Relaxed crystal structures

KSb2(PO4)(SO4)2 (P-1), relaxed in r2SCAN:
{"group": "P-1", "cell": {"a": 5.174, "b": 7.95, "c": 12.633, "alpha": 82.52, "beta": 87.59, "gamma": 86.69}, "sites": [["K", "2i", 0.226, 0.3402, 0.1491], ["Sb", "2i", 0.28, 0.2331, 0.4622], ["Sb", "2i", 0.3122, 0.1968, 0.8323], ["P", "2i", 0.2334, 0.5347, 0.6429], ["S", "2i", 0.2025, 0.8883, 0.3399], ["S", "2i", 0.2396, 0.779, 0.019], ["O", "2i", -0.0018, 0.6904, 0.0577], ["O", "2i", 0.0136, 0.3474, 0.36], ["O", "2i", 0.0715, 0.107, 0.688], ["O", "2i", 0.2096, 0.4263, 0.7527], ["O", "2i", 0.2214, 0.8323, 0.4557], ["O", "2i", 0.2429, 0.9445, 0.057], ["O", "2i", 0.2486, 0.4357, 0.5476], ["O", "2i", 0.2715, 0.7797, 0.9043], ["O", "2i", 0.3138, 0.0559, 0.3111], ["O", "2i", 0.3543, 0.7609, 0.2804], ["O", "2i", 0.4643, 0.6668, 0.0722], ["O", "2i", 0.4751, 0.6381, 0.6444]]}

KNaSO4 (P3m1), relaxed in r2SCAN:
{"group": "P3m1", "cell": {"a": 5.581, "c": 7.16}, "sites": [["Na", "1a", 0, 0, 0.01], ["K", "1a", 0, 0, 0.5088], ["Na", "1b", "1/3", "2/3", 0.8076], ["K", "1c", "2/3", "1/3", 0.176], ["S", "1b", "1/3", "2/3", 0.2829], ["O", "1b", "1/3", "2/3", 0.4882], ["S", "1c", "2/3", "1/3", 0.7371], ["O", "1c", "2/3", "1/3", 0.5333], ["O", "3d", 0.1893, 0.8107, 0.2103], ["O", "3d", 0.8109, 0.1891, 0.8108]]}

KLiSO4 (P63), relaxed in r2SCAN:
{"group": "P6_3", "cell": {"a": 5.11, "c": 8.712}, "sites": [["K", "2a", 0, 0, 0], ["S", "2b", "1/3", "2/3", 0.2983], ["Li", "2b", "1/3", "2/3", 0.6871], ["O", "2b", "1/3", "2/3", 0.4683], ["O", "6c", 0.3372, 0.3946, 0.2432]]}

KNa3(SO4)2 (P-3), relaxed in r2SCAN:
{"group": "P-3", "cell": {"a": 5.513, "c": 6.889}, "sites": [["Na", "1a", 0, 0, 0], ["K", "1b", 0, 0, 0.5], ["Na", "2d", "1/3", "2/3", 0.8183], ["S", "2d", "1/3", "2/3", 0.2694], ["O", "2d", "1/3", "2/3", 0.4818], ["O", "6g", 0.1202, 0.7325, 0.1929]]}

KNa2Li(SO4)2 (P-3), relaxed in r2SCAN:
{"group": "P-3", "cell": {"a": 5.353, "c": 6.766}, "sites": [["Li", "1a", 0, 0, 0], ["K", "1b", 0, 0, 0.5], ["Na", "2d", "1/3", "2/3", 0.8233], ["S", "2d", "1/3", "2/3", 0.2608], ["O", "2d", "1/3", "2/3", 0.4771], ["O", "6g", 0.1293, 0.7554, 0.1828]]}

K2NaLi(SO4)2 (P3), relaxed in r2SCAN:
{"group": "P3", "cell": {"a": 5.44, "c": 7.059}, "sites": [["Li", "1a", 0, 0, 0], ["K", "1a", 0, 0, 0.498], ["Na", "1b", "1/3", "2/3", 0.8043], ["K", "1c", "2/3", "1/3", 0.1695], ["S", "1b", "1/3", "2/3", 0.2573], ["O", "1b", "1/3", "2/3", 0.4654], ["S", "1c", "2/3", "1/3", 0.7377], ["O", "1c", "2/3", "1/3", 0.5309], ["O", "3d", 0.1804, 0.8096, 0.1838], ["O", "3d", 0.8657, 0.2421, 0.8116]]}

RbK2Li(SO4)2 (P-3m1), relaxed in r2SCAN:
{"group": "P-3m1", "cell": {"a": 5.573, "c": 7.33}, "sites": [["Li", "1a", 0, 0, 0], ["Rb", "1b", 0, 0, 0.5], ["K", "2d", "1/3", "2/3", 0.8145], ["S", "2d", "1/3", "2/3", 0.2472], ["O", "2d", "1/3", "2/3", 0.4474], ["O", "6i", 0.1885, 0.8115, 0.1767]]}

K2Sr(SO4)2 (R-3m), relaxed in r2SCAN:
{"group": "R-3m", "cell": {"a": 5.454, "c": 20.851}, "sites": [["Sr", "3a", 0, 0, 0], ["K", "6c", 0, 0, 0.2012], ["S", "6c", 0, 0, 0.4018], ["O", "6c", 0, 0, 0.3309], ["O", "18h", 0.1851, 0.8149, 0.0923]]}

KLiCa2(PO4)2 (P-3), relaxed in r2SCAN:
{"group": "P-3", "cell": {"a": 5.438, "c": 6.643}, "sites": [["Li", "1a", 0, 0, 0], ["K", "1b", 0, 0, 0.5], ["Ca", "2d", "1/3", "2/3", 0.8374], ["P", "2d", "1/3", "2/3", 0.2709], ["O", "2d", "1/3", "2/3", 0.4983], ["O", "6g", 0.1192, 0.7461, 0.1792]]}

KNa2Li(SO4)2 (P3), relaxed in r2SCAN:
{"group": "P3", "cell": {"a": 5.32, "c": 7.149}, "sites": [["Na", "1a", 0, 0, 0], ["K", "1a", 0, 0, 0.5099], ["Li", "1b", "1/3", "2/3", 0.755], ["Na", "1c", "2/3", "1/3", 0.2039], ["S", "1b", "1/3", "2/3", 0.2816], ["O", "1b", "1/3", "2/3", 0.4878], ["S", "1c", "2/3", "1/3", 0.7434], ["O", "1c", "2/3", "1/3", 0.5385], ["O", "3d", 0.1199, 0.7463, 0.2125], ["O", "3d", 0.9335, 0.3418, 0.8164]]}

KNa2Li(SO4)2 (C2/c), relaxed in r2SCAN:
{"group": "C2/c", "cell": {"a": 16.395, "b": 5.359, "c": 9.287, "beta": 124.47}, "sites": [["K", "4c", 0.25, 0.25, 0], ["Na", "8f", 0.0879, 0.2377, 0.1699], ["Li", "4e", 0, 0.7553, 0.25], ["S", "8f", 0.1318, 0.2579, 0.5489], ["O", "8f", 0.0928, 0.2324, 0.6588], ["O", "8f", 0.0913, 0.4922, 0.4459], ["O", "8f", 0.0939, 0.0449, 0.4249], ["O", "8f", 0.2401, 0.2622, 0.6571]]}
